Relaxed surfaces of TiSi31C32 (P-43m)

Miller indices refer to the conventional cell with roughly a = 8.7 Å. A slab's termination, or an adsorbate's site, needn't be the most stable one. Unless it was free, the lattice is the bulk crystal's, which may come from another functional.

A (110) slab (64 C, 62 Si and 2 Ti atoms), relaxed in r2SCAN with the first 64 atoms held:
128
Lattice="8.7362 0 0 0 12.3548 0 0 0 25.5233" pbc="T T F"
C 1.156 0 10.361
C 5.458 0 10.45
Si 2.198 1.553 10.441
Si 6.538 1.555 10.443
C 5.451 3.096 10.446
C 5.451 9.259 10.446
Si 2.198 10.802 10.441
Si 6.538 10.8 10.443
C 1.093 3.091 10.451
Si 2.186 4.635 10.453
Si 6.55 4.634 10.453
C 1.093 6.177 10.464
C 5.459 6.177 10.453
Si 2.186 7.72 10.453
Si 6.55 7.721 10.453
C 1.093 9.264 10.451
Ti 0 0 11.996
Si 4.368 0 11.996
C 3.278 1.546 11.996
C 7.58 1.635 11.996
Si 4.368 3.091 11.996
Si 8.735 3.108 11.996
C 3.277 4.634 11.996
C 7.644 4.646 11.996
Si 0 6.177 11.996
Si 4.368 6.177 11.996
C 3.277 7.721 11.996
C 7.644 7.709 11.996
Si 8.735 9.247 11.996
Si 4.368 9.263 11.996
C 7.58 10.72 11.996
C 3.278 10.809 11.996
C 5.458 0 13.542
Si 6.538 1.555 13.549
C 1.093 3.091 13.541
C 5.451 3.096 13.546
Si 2.186 4.635 13.539
Si 6.55 4.634 13.539
C 1.093 6.177 13.527
C 5.459 6.177 13.539
Si 2.186 7.72 13.539
Si 6.55 7.721 13.539
C 1.093 9.264 13.541
C 5.451 9.259 13.546
Si 6.538 10.8 13.549
C 1.156 0 13.631
Si 2.198 1.553 13.551
Si 2.198 10.802 13.551
Si 0.001 0 15.104
Si 4.368 0 15.087
C 7.643 1.545 15.087
C 3.285 1.55 15.091
Si 0 3.089 15.085
Si 4.368 3.089 15.085
C 3.285 4.627 15.078
C 7.643 4.633 15.082
Si 0.001 6.177 15.065
Si 4.368 6.177 15.082
C 3.285 7.728 15.078
C 7.643 7.722 15.082
Si 0 9.266 15.085
Si 4.368 9.266 15.085
C 3.285 10.804 15.091
C 7.643 10.81 15.087
C 1.147 0 7.348
C 5.511 0 7.383
C 1.139 3.089 7.387
C 5.514 3.094 7.383
C 1.131 6.177 7.389
C 5.513 6.177 7.391
C 1.139 9.266 7.387
C 5.514 9.261 7.383
Si 1.989 1.545 7.597
Si 6.351 1.547 7.606
Si 1.978 4.636 7.612
Si 6.359 4.636 7.614
Si 1.978 7.719 7.612
Si 6.359 7.719 7.614
Si 1.989 10.81 7.597
Si 6.351 10.808 7.606
Si 0.017 0 8.821
Si 4.382 0 8.849
Si 4.381 3.097 8.846
Si 4.381 9.258 8.846
C 7.684 1.544 8.882
C 3.324 1.552 8.873
Si 0.014 3.089 8.856
C 3.312 4.637 8.885
C 7.685 4.633 8.895
Si 0.015 6.177 8.866
Si 4.381 6.177 8.855
C 3.312 7.718 8.885
C 7.685 7.722 8.895
Si 0.014 9.266 8.856
C 3.324 10.803 8.873
C 7.684 10.811 8.882
C 1.133 3.082 16.63
Si 2.171 4.649 16.635
C 1.121 6.177 16.57
Si 2.171 7.706 16.635
C 1.133 9.272 16.63
C 1.131 0 16.667
C 5.498 0 16.654
Si 2.196 1.543 16.677
Si 6.559 1.553 16.689
C 5.497 3.112 16.661
Si 6.596 4.656 16.686
C 5.495 6.177 16.662
Si 6.596 7.699 16.686
C 5.497 9.243 16.661
Si 2.196 10.811 16.677
Si 6.559 10.801 16.689
Si 4.163 0 17.926
Si 8.533 0 17.934
Si 4.144 3.1 17.919
Si 8.548 3.082 17.913
Si 4.14 6.177 17.91
Si 4.144 9.255 17.919
Si 8.548 9.273 17.913
C 7.751 4.652 18.124
C 7.751 7.703 18.124
C 3.319 1.547 18.152
C 7.692 1.545 18.156
C 3.27 4.644 18.155
C 3.27 7.71 18.155
C 3.319 10.808 18.152
C 7.692 10.809 18.156
Ti 0.164 6.177 18.404

A (110) slab (64 C, 62 Si and 2 Ti atoms), relaxed in r2SCAN with the first 64 atoms held:
128
Lattice="8.7362 0 0 0 12.3548 0 0 0 25.6206" pbc="T T F"
Ti 0 0 10.458
Si 4.368 0 10.458
C 3.278 1.546 10.458
C 7.58 1.635 10.458
Si 4.368 3.091 10.458
Si 8.735 3.108 10.458
C 3.277 4.634 10.458
C 7.644 4.646 10.458
Si 0 6.177 10.458
Si 4.368 6.177 10.458
C 3.277 7.721 10.458
C 7.644 7.709 10.458
Si 8.735 9.247 10.458
Si 4.368 9.263 10.458
C 7.58 10.72 10.458
C 3.278 10.809 10.458
C 5.458 0 12.004
Si 2.198 1.553 12.013
Si 6.538 1.555 12.011
C 1.093 3.091 12.003
C 5.451 3.096 12.008
Si 2.186 4.635 12.001
Si 6.55 4.634 12.001
C 1.093 6.177 11.99
C 5.459 6.177 12.001
Si 2.186 7.72 12.001
Si 6.55 7.721 12.001
C 1.093 9.264 12.003
C 5.451 9.259 12.008
Si 2.198 10.802 12.013
Si 6.538 10.8 12.011
C 1.156 0 12.093
Si 4.368 0 13.55
C 7.643 1.545 13.549
Si 0 3.089 13.547
Si 4.368 3.089 13.547
C 3.285 4.627 13.54
C 7.643 4.633 13.545
Si 0.001 6.177 13.527
Si 4.368 6.177 13.544
C 3.285 7.728 13.54
C 7.643 7.722 13.545
Si 0 9.266 13.547
Si 4.368 9.266 13.547
C 7.643 10.81 13.549
Si 0.001 0 13.566
C 3.285 1.55 13.554
C 3.285 10.804 13.554
C 1.156 6.177 15
C 1.093 0 15.104
C 5.459 0 15.092
Si 2.186 1.543 15.092
Si 6.55 1.543 15.093
C 1.093 3.087 15.091
C 5.451 3.082 15.085
Si 2.198 4.624 15.08
Si 6.538 4.622 15.082
C 5.458 6.177 15.089
Si 2.198 7.73 15.08
Si 6.538 7.732 15.082
C 1.093 9.268 15.091
C 5.451 9.273 15.085
Si 2.186 10.812 15.092
Si 6.55 10.812 15.093
C 7.682 1.547 7.39
C 3.355 1.557 7.368
C 3.319 4.638 7.388
C 7.69 4.634 7.397
C 3.319 7.716 7.388
C 7.69 7.721 7.397
C 3.355 10.797 7.368
C 7.682 10.808 7.39
Si 4.172 0 7.605
Si 8.538 0 7.59
Si 4.178 3.103 7.605
Si 8.533 3.089 7.615
Si 4.165 6.177 7.618
Si 8.536 6.177 7.619
Si 4.178 9.251 7.605
Si 8.533 9.266 7.615
C 1.199 0 8.761
Si 2.218 1.553 8.834
Si 6.55 1.555 8.849
Si 2.218 10.801 8.834
Si 6.55 10.8 8.849
C 5.496 0 8.893
C 1.133 3.088 8.889
C 5.491 3.101 8.892
Si 2.198 4.635 8.86
Si 6.564 4.637 8.865
C 1.131 6.177 8.894
C 5.496 6.177 8.896
Si 2.198 7.72 8.86
Si 6.564 7.718 8.865
C 1.133 9.267 8.889
C 5.491 9.254 8.892
C 3.315 1.539 16.649
C 7.615 4.53 16.65
C 3.326 4.627 16.64
C 3.326 7.728 16.64
C 7.615 7.825 16.65
C 3.315 10.815 16.649
Si 0.012 0 16.699
Si 4.38 0 16.682
C 7.68 1.531 16.664
Si 0.019 3.066 16.689
Si 4.379 3.08 16.678
Si 4.383 6.177 16.676
Si 0.019 9.289 16.689
Si 4.379 9.275 16.678
C 7.68 10.824 16.664
Ti 8.734 6.177 16.757
Si 1.993 1.538 17.932
Si 6.338 1.541 17.934
Si 6.316 4.612 17.938
Si 6.316 7.743 17.938
Si 1.993 10.817 17.932
Si 6.338 10.814 17.934
Si 2.036 4.613 17.957
Si 2.036 7.742 17.957
C 1.145 0 18.165
C 5.495 0 18.156
C 1.151 3.084 18.153
C 5.468 3.072 18.183
C 5.51 6.177 18.153
C 1.151 9.271 18.153
C 5.468 9.283 18.183
C 1.274 6.177 18.282

A (100) slab (64 C, 62 Si and 2 Ti atoms), relaxed in r2SCAN with the first 64 atoms held:
128
Lattice="8.7362 0 0 0 8.7362 0 0 0 31.0812" pbc="T T F"
Si 0 0 11.72
Si 4.368 0 11.72
Si 2.186 2.186 11.719
Si 6.55 2.186 11.72
Si 0 4.368 11.72
Si 4.368 4.368 11.72
Si 2.186 6.55 11.72
Si 6.55 6.55 11.719
C 1.093 1.093 12.81
C 5.451 1.093 12.802
C 3.277 3.277 12.811
C 7.644 3.285 12.802
C 1.093 5.451 12.802
C 5.459 5.459 12.811
C 3.285 7.644 12.802
C 7.643 7.643 12.81
Si 6.538 0.001 13.89
Si 4.368 2.186 13.902
Si 8.735 2.198 13.89
Si 2.186 4.368 13.902
Si 6.55 4.368 13.902
Si 0.001 6.538 13.89
Si 4.368 6.55 13.902
Si 2.198 8.735 13.89
C 7.58 1.156 14.931
C 1.156 7.58 14.931
C 3.278 1.093 14.994
C 1.093 3.278 14.994
C 5.451 3.285 14.995
C 3.285 5.451 14.995
C 7.643 5.458 14.994
C 5.458 7.643 14.994
Ti 0 0 16.088
Si 4.368 0 16.088
Si 2.198 2.198 16.089
Si 6.538 2.198 16.086
Si 0 4.368 16.088
Si 4.368 4.368 16.088
Si 2.198 6.538 16.086
Si 6.538 6.538 16.089
C 5.458 1.093 17.181
C 1.156 1.156 17.244
C 3.285 3.285 17.18
C 7.643 3.278 17.181
C 1.093 5.458 17.181
C 5.451 5.451 17.18
C 3.278 7.643 17.181
C 7.58 7.58 17.244
Si 2.198 0.001 18.285
Si 0.001 2.198 18.285
Si 4.368 2.186 18.274
Si 2.186 4.368 18.274
Si 6.55 4.368 18.274
Si 8.735 6.538 18.285
Si 4.368 6.55 18.274
Si 6.538 8.735 18.285
C 3.285 1.093 19.373
C 7.643 1.093 19.366
C 1.093 3.285 19.373
C 5.459 3.277 19.364
C 3.277 5.459 19.364
C 7.644 5.451 19.373
C 1.093 7.643 19.366
C 5.451 7.644 19.373
Ti 0 0 7.226
Si 2.18 2.18 7.344
Si 6.562 2.174 7.311
Si 4.368 4.368 7.321
Si 2.174 6.562 7.311
Si 6.556 6.556 7.344
Si 4.368 0 7.406
Si 0 4.368 7.406
C 1.093 1.093 8.474
C 5.453 1.102 8.473
C 3.272 3.272 8.458
C 7.634 3.283 8.473
C 1.102 5.453 8.473
C 5.464 5.464 8.458
C 3.283 7.634 8.473
C 7.643 7.643 8.474
Si 6.547 0.015 9.548
Si 4.358 2.187 9.542
Si 8.721 2.189 9.548
Si 2.187 4.358 9.542
Si 6.549 4.378 9.542
Si 0.015 6.547 9.548
Si 4.378 6.549 9.542
Si 2.189 8.721 9.548
C 3.27 1.09 10.634
C 7.642 1.094 10.636
C 1.09 3.27 10.634
C 5.457 3.279 10.63
C 3.279 5.457 10.63
C 7.646 5.466 10.634
C 1.094 7.642 10.636
C 5.466 7.646 10.634
Si 0 0 20.416
Si 4.368 0 20.425
Si 0 4.368 20.425
Si 4.368 4.368 20.417
Si 2.185 2.185 20.495
Si 6.551 2.185 20.496
Si 2.185 6.551 20.496
Si 6.551 6.551 20.495
C 1.019 1.019 21.556
C 5.389 1.019 21.561
C 3.35 3.35 21.558
C 7.718 3.347 21.561
C 1.019 5.389 21.561
C 5.386 5.386 21.558
C 3.347 7.718 21.561
C 7.717 7.717 21.556
Si 2.183 0 22.708
Si 6.553 0 22.708
Si 0 2.183 22.708
Si 4.369 2.184 22.708
Si 2.184 4.369 22.708
Si 6.552 4.367 22.708
Si 0 6.553 22.708
Si 4.367 6.552 22.708
C 2.673 1.695 23.502
C 7.042 1.694 23.505
C 1.695 2.673 23.502
C 6.063 2.673 23.505
C 2.673 6.063 23.505
C 7.041 6.063 23.502
C 1.694 7.042 23.505
C 6.063 7.041 23.502

A (111) slab (96 C, 93 Si and 3 Ti atoms), relaxed in r2SCAN with the first 64 atoms held:
192
Lattice="12.3548 0 0 6.1774 10.6996 0 0 0 27.9523" pbc="T T F"
C 1.545 0.892 12.402
C 4.633 0.889 12.405
C 7.722 0.889 12.405
C 10.81 0.892 12.402
C 3.087 3.567 12.405
C 9.268 3.567 12.405
C 12.355 3.574 12.394
C 4.631 6.243 12.405
C 7.723 6.243 12.405
C 10.811 6.242 12.404
C 13.898 6.242 12.404
C 6.177 8.916 12.402
C 9.273 8.912 12.394
C 12.355 8.915 12.404
C 15.437 8.912 12.394
C 6.177 3.567 12.515
Si 3.089 1.783 13.034
Si 9.266 1.783 13.034
Si 12.355 1.796 13.019
Si 10.812 4.46 13.035
Si 13.898 4.46 13.035
Si 6.177 7.133 13.034
Si 9.269 7.133 13.035
Si 12.355 7.133 13.034
Si 15.441 7.133 13.035
Si 7.732 9.802 13.019
Si 10.812 9.805 13.035
Si 13.898 9.805 13.035
Si 16.977 9.802 13.019
Si 6.177 1.773 13.051
Si 4.624 4.463 13.051
Si 7.73 4.463 13.051
C 3.091 1.785 14.926
C 6.177 1.776 14.937
C 9.264 1.785 14.926
C 12.355 1.888 14.889
C 4.627 4.462 14.937
C 7.728 4.462 14.937
C 10.804 4.47 14.926
C 13.905 4.47 14.926
C 6.177 7.131 14.926
C 9.273 7.122 14.926
C 12.355 7.133 14.925
C 15.437 7.122 14.926
C 7.813 9.756 14.889
C 10.823 9.807 14.926
C 13.886 9.807 14.926
C 16.897 9.756 14.889
Ti 0 0 15.556
Si 6.177 0 15.556
Si 4.635 2.676 15.558
Si 7.72 2.676 15.558
Si 10.802 2.692 15.556
Si 13.908 2.692 15.556
Si 3.089 5.35 15.556
Si 6.177 5.348 15.558
Si 9.266 5.35 15.556
Si 12.355 5.351 15.554
Si 7.732 8.009 15.556
Si 10.812 8.024 15.554
Si 13.898 8.024 15.554
Si 16.977 8.009 15.556
Si 9.285 10.698 15.556
Si 15.424 10.698 15.556
C 6.177 1.81 7.287
Si 4.637 2.677 7.287
Si 7.717 2.677 7.287
C 4.657 4.445 7.287
C 7.698 4.445 7.287
Si 6.177 5.345 7.287
C 12.355 1.801 7.606
C 10.796 4.436 7.566
C 13.914 4.436 7.566
C 9.239 7.132 7.566
C 12.355 7.133 7.579
C 15.471 7.132 7.566
C 7.737 9.799 7.606
C 10.798 9.832 7.566
C 13.911 9.832 7.566
C 16.972 9.799 7.606
Si 0 0 7.89
Si 6.177 0.032 7.887
Si 3.116 5.334 7.887
Si 9.239 5.334 7.887
Si 12.355 5.33 7.928
Si 10.794 8.034 7.928
Si 13.916 8.034 7.928
C 3.25 1.876 8.067
C 9.105 1.876 8.067
Si 10.815 2.703 8.109
Si 13.895 2.703 8.109
C 6.177 6.947 8.067
Si 7.748 8.015 8.109
Si 16.962 8.015 8.109
Si 9.288 10.682 8.109
Si 15.422 10.682 8.109
Ti 6.177 3.567 9.217
C 4.239 2.447 9.451
C 8.116 2.447 9.451
C 6.177 5.805 9.451
C 0 0 9.921
C 6.177 0.013 9.881
C 3.1 5.343 9.881
C 9.255 5.343 9.881
C 12.355 5.354 9.917
C 10.814 8.023 9.917
C 13.896 8.023 9.917
C 10.866 2.683 9.999
C 13.843 2.683 9.999
C 7.757 8.069 9.999
C 16.953 8.069 9.999
C 9.245 10.647 9.999
C 15.465 10.647 9.999
Si 1.54 0.889 10.53
Si 4.604 0.869 10.475
Si 7.751 0.869 10.475
Si 10.815 0.889 10.53
Si 3.054 3.552 10.475
Si 9.3 3.552 10.475
Si 12.355 3.584 10.55
Si 10.806 6.239 10.495
Si 13.904 6.239 10.495
Si 4.628 6.278 10.475
Si 7.727 6.278 10.475
Si 6.177 8.921 10.53
Si 9.282 8.907 10.55
Si 12.355 8.922 10.495
Si 15.428 8.907 10.55
C 12.355 5.345 17.431
C 10.806 8.027 17.431
C 13.903 8.027 17.431
C 4.633 2.675 17.492
C 7.722 2.675 17.492
C 10.813 2.68 17.458
C 13.897 2.68 17.458
C 6.177 5.35 17.492
C 9.268 5.351 17.477
C 15.441 5.351 17.477
C 7.727 8.024 17.458
C 16.982 8.024 17.458
C 9.269 10.695 17.458
C 12.355 10.697 17.477
C 15.441 10.695 17.458
C 0 0 17.61
Si 1.565 0.904 18.086
Si 4.632 0.877 18.093
Si 7.723 0.877 18.093
Si 10.79 0.904 18.086
Si 3.075 3.573 18.093
Si 6.177 3.567 18.072
Si 9.28 3.573 18.093
Si 12.355 3.574 18.071
Si 4.621 6.25 18.093
Si 7.734 6.25 18.093
Si 10.83 6.252 18.06
Si 13.88 6.252 18.06
Si 6.177 8.892 18.086
Si 9.273 8.912 18.071
Si 12.355 8.894 18.06
Si 15.437 8.912 18.071
C 12.355 3.559 19.944
C 10.808 6.24 19.896
C 13.901 6.24 19.896
C 9.26 8.92 19.944
C 12.355 8.919 19.896
C 15.45 8.92 19.944
C 4.636 0.843 20.099
C 7.719 0.843 20.099
C 1.543 0.891 20.077
C 10.811 0.891 20.077
C 3.048 3.593 20.099
C 6.177 3.567 20.075
C 9.307 3.593 20.099
C 4.59 6.263 20.099
C 7.765 6.263 20.099
C 6.177 8.917 20.077
Si 3.095 1.787 20.226
Si 9.259 1.787 20.226
Si 6.177 7.125 20.226
Si 6.177 1.752 20.486
Si 4.606 4.474 20.486
Si 7.749 4.474 20.486
Si 12.355 1.822 20.552
Si 7.756 9.788 20.552
Si 16.954 9.788 20.552
Si 10.915 4.55 20.702
Si 13.794 4.55 20.702
Si 9.398 7.178 20.702
Si 15.312 7.178 20.702
Si 10.837 9.671 20.702
Si 13.872 9.671 20.702
Ti 12.355 7.133 20.838

A (211) slab (96 C, 93 Si and 3 Ti atoms), relaxed in r2SCAN with the first 64 atoms held:
192
Lattice="12.3548 0 0 0 15.1315 0 0 0 24.5362" pbc="T T F"
Si 0 0 10.927
Si 3.069 -0.001 10.926
Ti 6.177 0 10.927
Si 9.285 -0.001 10.926
C 0 1.881 10.935
C 3.087 1.893 10.928
C 9.268 1.893 10.928
C 6.177 2.003 10.927
Si 0 7.566 10.927
Si 3.091 7.566 10.928
Si 6.177 7.566 10.927
Si 9.263 7.566 10.928
C 0 9.457 10.925
C 3.096 9.457 10.917
C 6.177 9.456 10.927
C 9.259 9.457 10.917
Si 1.543 2.522 11.821
Si 4.624 2.539 11.824
Si 7.73 2.539 11.824
Si 10.812 2.522 11.821
C 1.55 4.413 11.83
C 4.627 4.424 11.823
C 7.728 4.424 11.823
C 10.804 4.413 11.83
Si 1.555 10.087 11.803
Si 4.634 10.085 11.818
Si 7.721 10.085 11.818
Si 10.8 10.087 11.803
C 1.545 11.98 11.817
C 4.633 11.977 11.819
C 7.722 11.977 11.819
C 10.81 11.98 11.817
Si 0 5.041 12.712
Si 3.089 5.044 12.711
Si 6.177 5.046 12.709
Si 9.266 5.044 12.711
C 0 6.933 12.71
C 3.096 6.925 12.707
C 6.177 6.936 12.71
C 9.259 6.925 12.707
Si 0 12.626 12.701
Si 3.089 12.61 12.711
Si 6.177 12.595 12.723
Si 9.266 12.61 12.711
C 0 14.512 12.704
C 3.087 14.501 12.712
C 9.268 14.501 12.712
C 6.177 14.464 12.815
C 1.635 9.42 13.55
C 10.72 9.42 13.55
Si 1.543 0.002 13.603
Si 4.624 -0.001 13.62
Si 7.73 -0.001 13.62
Si 10.812 0.002 13.603
C 1.543 1.892 13.603
C 4.631 1.893 13.604
C 7.723 1.893 13.604
C 10.811 1.892 13.603
Si 1.555 7.551 13.596
Si 4.634 7.566 13.6
Si 7.721 7.566 13.6
Si 10.8 7.551 13.596
C 4.646 9.457 13.602
C 7.709 9.457 13.602
Ti 0 4.947 7.207
Si 6.177 5.008 7.415
C 0 6.782 7.446
Si 0 12.574 7.42
Si 2.751 5.057 7.486
Si 9.604 5.057 7.486
Si 3.575 12.688 7.461
Si 6.177 12.693 7.47
Si 8.78 12.688 7.461
C 3.12 14.389 7.506
C 9.235 14.389 7.506
C 3.083 6.791 7.575
C 6.177 6.757 7.633
C 9.272 6.791 7.575
C 6.177 14.473 7.584
C 0 14.318 7.659
Si 4.621 0.095 8.129
Si 7.734 0.095 8.129
Si 1.505 7.539 8.183
Si 10.85 7.539 8.183
Si 4.62 7.565 8.196
Si 7.735 7.565 8.196
Si 1.583 15.13 8.192
Si 10.772 15.13 8.192
C 4.626 1.898 8.34
C 7.729 1.898 8.34
C 1.543 1.823 8.35
C 10.812 1.823 8.35
C 1.539 9.365 8.36
C 4.64 9.369 8.363
C 7.715 9.369 8.363
C 10.816 9.365 8.36
Si 0 2.483 9.092
Si 3.081 2.498 9.08
Si 6.177 2.52 9.055
Si 9.274 2.498 9.08
Si 0 10.031 9.067
Si 3.089 10.029 9.058
Si 6.177 10.044 9.075
Si 9.266 10.029 9.058
C 3.087 11.911 9.112
C 9.268 11.911 9.112
C 0 4.371 9.177
C 3.091 4.371 9.203
C 6.177 4.389 9.182
C 9.263 4.371 9.203
C 0 11.914 9.18
C 6.177 11.933 9.212
Si 1.514 5.046 10.041
Si 4.628 5.047 10.032
Si 7.727 5.047 10.032
Si 10.841 5.046 10.041
Si 1.564 12.606 10.007
Si 4.623 12.597 10.04
Si 7.732 12.597 10.04
Si 10.791 12.606 10.007
C 4.534 14.453 10.013
C 7.821 14.453 10.013
C 1.544 6.925 10.07
C 4.636 6.918 10.071
C 7.719 6.918 10.071
C 10.811 6.925 10.07
C 1.529 14.481 10.06
C 10.826 14.481 10.06
C 3.088 4.404 14.407
C 9.266 4.404 14.407
Si 6.177 10.096 14.45
C 6.177 11.957 14.417
C 0 12.098 14.364
Si 0 2.539 14.502
Si 3.086 2.537 14.454
Si 6.177 2.539 14.495
Si 9.269 2.537 14.454
Si 3.095 10.085 14.486
Si 9.26 10.085 14.486
C 0 4.418 14.589
C 6.177 4.416 14.581
C 3.099 11.977 14.581
C 9.256 11.977 14.581
Ti 0 10.148 14.69
Si 1.623 5.008 15.404
Si 4.554 4.998 15.4
Si 7.8 4.998 15.4
Si 10.732 5.008 15.404
C 1.59 6.892 15.406
C 4.594 6.877 15.409
C 7.761 6.877 15.409
C 10.765 6.892 15.406
Si 1.484 12.596 15.352
Si 4.715 12.572 15.412
Si 7.64 12.572 15.412
Si 10.871 12.596 15.352
C 1.502 14.463 15.443
C 10.853 14.463 15.443
C 4.677 14.456 15.453
C 7.678 14.456 15.453
Si 6.177 7.466 15.99
Si 3.091 15.062 15.993
Si 9.264 15.062 15.993
Si 0 7.419 16.08
C 0 1.951 16.341
C 6.177 1.957 16.338
C 3.108 9.459 16.336
C 9.247 9.459 16.336
C 3.089 1.643 16.43
C 9.266 1.643 16.43
Si 3.098 7.509 16.432
Si 9.257 7.509 16.432
C 6.177 9.162 16.473
Si 6.177 15.109 16.518
Si 0 15.092 16.563
C 0.736 11.554 16.718
C 11.619 11.554 16.718
Si 1.622 2.607 16.925
Si 4.553 2.608 16.929
Si 7.802 2.608 16.929
Si 10.733 2.607 16.925
C 2.339 4.238 16.949
C 3.835 4.239 16.948
C 8.52 4.239 16.948
C 10.016 4.238 16.949
Si 4.719 10.136 16.939
Si 7.636 10.136 16.939
C 5.428 11.77 16.942
C 6.926 11.77 16.942
C 0 8.902 17.007
Si 1.473 9.965 17.027
Si 10.882 9.965 17.027
